Relaxed crystal structures

CaMnSi2O6 (C2/c), relaxed in r2SCAN+U:
{"group": "C2/c", "cell": {"a": 9.952, "b": 9.127, "c": 5.287, "beta": 105.08}, "sites": [["Ca", "4e", 0, 0.3013, 0.25], ["Mn", "4e", 0, 0.9049, 0.25], ["Si", "8f", 0.2875, 0.092, 0.2381], ["O", "8f", 0.1206, 0.0933, 0.1548], ["O", "8f", 0.3633, 0.2434, 0.3297], ["O", "8f", 0.3481, 0.0191, 0.9988]]}

CaMnGe2O6 (C2/c), relaxed in r2SCAN+U:
{"group": "C2/c", "cell": {"a": 10.289, "b": 9.116, "c": 5.47, "beta": 104.25}, "sites": [["Ca", "4e", 0, 0.3057, 0.25], ["Mn", "4e", 0, 0.9081, 0.25], ["Ge", "8f", 0.286, 0.0977, 0.2332], ["O", "8f", 0.113, 0.0962, 0.1426], ["O", "8f", 0.366, 0.2566, 0.3522], ["O", "8f", 0.3567, 0.0324, 0.9831]]}

SrMnO3 (P63/mmc), relaxed in r2SCAN+U:
{"group": "P6_3/mmc", "cell": {"a": 5.455, "c": 4.794}, "sites": [["Sr", "2d", "1/3", "2/3", 0.75], ["Mn", "2a", 0, 0, 0], ["O", "6h", 0.1551, 0.3102, 0.25]]}

SrMnO3 (Pnma), relaxed in r2SCAN+U:
{"group": "Pnma", "cell": {"a": 4.902, "b": 5.505, "c": 9.359}, "sites": [["Sr", "4c", 0.2515, 0.25, 0.0846], ["Mn", "4c", 0.394, 0.25, 0.7496], ["O", "4c", 0.1389, 0.25, 0.595], ["O", "8d", 0.1399, 0.0216, 0.8277]]}

Cs2MnO3 (Cmcm), relaxed in r2SCAN+U:
{"group": "Cmcm", "cell": {"a": 10.937, "b": 7.66, "c": 5.496}, "sites": [["Cs", "8g", 0.3371, 0.1553, 0.25], ["Mn", "4c", 0, 0.06, 0.25], ["O", "4c", 0, 0.2904, 0.25], ["O", "8e", 0.1129, 0, 0]]}

Sr4MnO5 (P21/m), relaxed in r2SCAN+U:
{"group": "P2_1/m", "cell": {"a": 8.718, "b": 3.54, "c": 10.735, "beta": 106.43}, "sites": [["Mn", "2e", 0.0517, 0.25, 0.1328], ["Sr", "2e", 0.4442, 0.25, 0.3452], ["Sr", "2e", 0.8535, 0.25, 0.5592], ["Sr", "2e", 0.2428, 0.25, 0.7513], ["Sr", "2e", 0.6619, 0.25, 0.9541], ["O", "2e", 0.9482, 0.25, 0.3484], ["O", "2e", 0.3553, 0.25, 0.5519], ["O", "2e", 0.7732, 0.25, 0.7666], ["O", "2e", 0.1219, 0.25, 0.9497], ["O", "2e", 0.5443, 0.25, 0.1461]]}

Pb4MnO5 (Cmcm), relaxed in r2SCAN+U:
{"group": "Cmcm", "cell": {"a": 13.855, "b": 17.472, "c": 4.364}, "sites": [["Mn", "4c", 0, 0.0663, 0.25], ["O", "4c", 0, 0.941, 0.25], ["O", "8g", 0.1262, 0.1291, 0.25], ["O", "8g", 0.3052, 0.2806, 0.25], ["Pb", "8g", 0.1721, 0.9079, 0.25], ["Pb", "8g", 0.1421, 0.257, 0.25]]}

Pb4MnO5 (P21/m), relaxed in r2SCAN+U:
{"group": "P2_1/m", "cell": {"a": 11.873, "b": 4.232, "c": 9.35, "beta": 123.66}, "sites": [["Mn", "2e", 0.1021, 0.25, 0.0729], ["O", "2e", 0.8795, 0.25, 0.8929], ["O", "2e", 0.2782, 0.25, 0.0586], ["O", "2e", 0.5791, 0.25, 0.9987], ["O", "2e", 0.1307, 0.25, 0.3163], ["O", "2e", 0.968, 0.25, 0.5758], ["Pb", "2e", 0.6394, 0.25, 0.8087], ["Pb", "2e", 0.3467, 0.25, 0.8676], ["Pb", "2e", 0.7824, 0.25, 0.5789], ["Pb", "2e", 0.9361, 0.25, 0.3053]]}

Pb4MnO5 (P21/m), relaxed in r2SCAN+U:
{"group": "P2_1/m", "cell": {"a": 9.154, "b": 4.534, "c": 10.724, "beta": 102.98}, "sites": [["Mn", "2e", 0.0751, 0.25, 0.0889], ["O", "2e", 0.9329, 0.25, 0.9041], ["O", "2e", 0.3038, 0.25, 0.1412], ["O", "2e", 0.5313, 0.25, 0.9193], ["O", "2e", -0.013, 0.25, 0.2501], ["O", "2e", 0.9667, 0.25, 0.5746], ["Pb", "2e", 0.687, 0.25, 0.7822], ["Pb", "2e", 0.5531, 0.25, 0.1296], ["Pb", "2e", 0.1088, 0.25, 0.7743], ["Pb", "2e", 0.134, 0.25, 0.4461]]}

SrCa3MnO5 (P21/m), relaxed in r2SCAN+U:
{"group": "P2_1/m", "cell": {"a": 8.293, "b": 3.407, "c": 10.175, "beta": 105.57}, "sites": [["Mn", "2e", 0.0463, 0.25, 0.1396], ["Ca", "2e", 0.4487, 0.25, 0.3434], ["Sr", "2e", 0.8489, 0.25, 0.5557], ["Ca", "2e", 0.2513, 0.25, 0.7597], ["Ca", "2e", 0.657, 0.25, 0.9512], ["O", "2e", 0.9419, 0.25, 0.3306], ["O", "2e", 0.3617, 0.25, 0.5578], ["O", "2e", 0.7557, 0.25, 0.7614], ["O", "2e", 0.138, 0.25, 0.9532], ["O", "2e", 0.5468, 0.25, 0.1455]]}

Tl2MnO3 (Imma), relaxed in r2SCAN+U:
{"group": "Imma", "cell": {"a": 10.631, "b": 4.972, "c": 8.144}, "sites": [["Mn", "4a", 0, 0, 0], ["Tl", "4c", 0.25, 0.25, 0.25], ["Tl", "4e", 0, 0.25, 0.6477], ["O", "4e", 0, 0.25, 0.1779], ["O", "8i", 0.1173, 0.25, 0.9064]]}

Tl2MnO3 (P1), relaxed in r2SCAN+U:
{"group": "P1", "cell": {"a": 7.102, "b": 4.964, "c": 7.457, "alpha": 69.29, "beta": 96.39, "gamma": 70.11}, "sites": [["Mn", "1a", 0, 0, 0], ["Mn", "1a", 0.0036, 0.4892, 0.0056], ["O", "1a", 0.1542, 0.0668, 0.1883], ["O", "1a", 0.8539, 0.9172, 0.805], ["O", "1a", 0.7784, 0.3652, 0.9777], ["O", "1a", 0.2253, 0.6278, 0.0152], ["O", "1a", 0.0664, 0.3137, 0.8108], ["O", "1a", 0.9424, 0.6779, 0.1841], ["Tl", "1a", 0.531, 0.0202, 0.021], ["Tl", "1a", 0.1502, -0.1041, 0.6414], ["Tl", "1a", 0.7067, 0.6378, 0.6068], ["Tl", "1a", 0.3173, 0.4504, 0.3772]]}

Cs2MnO3 (Imma), relaxed in r2SCAN+U:
{"group": "Imma", "cell": {"a": 11.255, "b": 5.026, "c": 8.915}, "sites": [["Mn", "4a", 0, 0, 0], ["Cs", "4c", 0.25, 0.25, 0.25], ["Cs", "4e", 0, 0.25, 0.6529], ["O", "4e", 0, 0.25, 0.1663], ["O", "8i", 0.1127, 0.25, 0.92]]}

K2MnO3 (Imma), relaxed in r2SCAN+U:
{"group": "Imma", "cell": {"a": 10.461, "b": 4.971, "c": 7.289}, "sites": [["Mn", "4a", 0, 0, 0], ["K", "4c", 0.25, 0.25, 0.25], ["K", "4e", 0, 0.25, 0.6139], ["O", "4e", 0, 0.25, 0.2102], ["O", "8i", 0.1218, 0.25, 0.907]]}

K2MnO3 (I212121), relaxed in r2SCAN+U:
{"group": "I2_12_12_1", "cell": {"a": 5.118, "b": 6.566, "c": 10.609}, "sites": [["K", "4a", 0.1036, 0, 0.25], ["K", "4c", 0, 0.25, 0.623], ["Mn", "4c", 0, 0.25, 0.996], ["O", "4b", 0.25, 0.027, 0], ["O", "8d", 0.2446, 0.3563, 0.8809]]}

Cs2MnO3 (I212121), relaxed in r2SCAN+U:
{"group": "I2_12_12_1", "cell": {"a": 5.212, "b": 7.158, "c": 12.537}, "sites": [["Cs", "4a", 0.0703, 0, 0.25], ["Cs", "4c", 0, 0.25, 0.5984], ["Mn", "4c", 0, 0.25, 0.9971], ["O", "4b", 0.25, 0.0481, 0], ["O", "8d", 0.2449, 0.3518, 0.9002]]}

Ca4MnO5 (P21/m), relaxed in r2SCAN+U:
{"group": "P2_1/m", "cell": {"a": 8.167, "b": 3.345, "c": 10.033, "beta": 105.91}, "sites": [["Mn", "2e", 0.049, 0.25, 0.1446], ["Ca", "2e", 0.4473, 0.25, 0.3475], ["Ca", "2e", 0.8516, 0.25, 0.5548], ["Ca", "2e", 0.246, 0.25, 0.7514], ["Ca", "2e", 0.6574, 0.25, 0.9514], ["O", "2e", 0.9513, 0.25, 0.3462], ["O", "2e", 0.3511, 0.25, 0.5505], ["O", "2e", 0.7596, 0.25, 0.7562], ["O", "2e", 0.1368, 0.25, 0.9495], ["O", "2e", 0.5482, 0.25, 0.1482]]}

MnWO4 (P2/c), relaxed in r2SCAN+U:
{"group": "P2/c", "cell": {"a": 4.824, "b": 5.771, "c": 5, "beta": 91.1}, "sites": [["Mn", "2f", 0.5, 0.6816, 0.25], ["W", "2e", 0, 0.1799, 0.25], ["O", "4g", 0.2102, 0.1031, 0.9422], ["O", "4g", 0.2517, 0.3737, 0.3952]]}

Ca4MnO5 (P2/m), relaxed in r2SCAN+U:
{"group": "P2/m", "cell": {"a": 8.287, "b": 3.324, "c": 9.912, "beta": 103.84}, "sites": [["Ca", "2m", 0.4183, 0, 0.1692], ["Ca", "1a", 0, 0, 0], ["Ca", "1h", 0.5, 0.5, 0.5], ["Ca", "2m", 0.1987, 0, 0.598], ["Ca", "2n", 0.1138, 0.5, 0.2981], ["Mn", "2n", 0.2643, 0.5, 0.8815], ["O", "1e", 0.5, 0.5, 0], ["O", "1f", 0, 0.5, 0.5], ["O", "2m", 0.1033, 0, 0.802], ["O", "2m", 0.3034, 0, 0.393], ["O", "2n", 0.1965, 0.5, 0.09], ["O", "2n", 0.3872, 0.5, 0.7012]]}
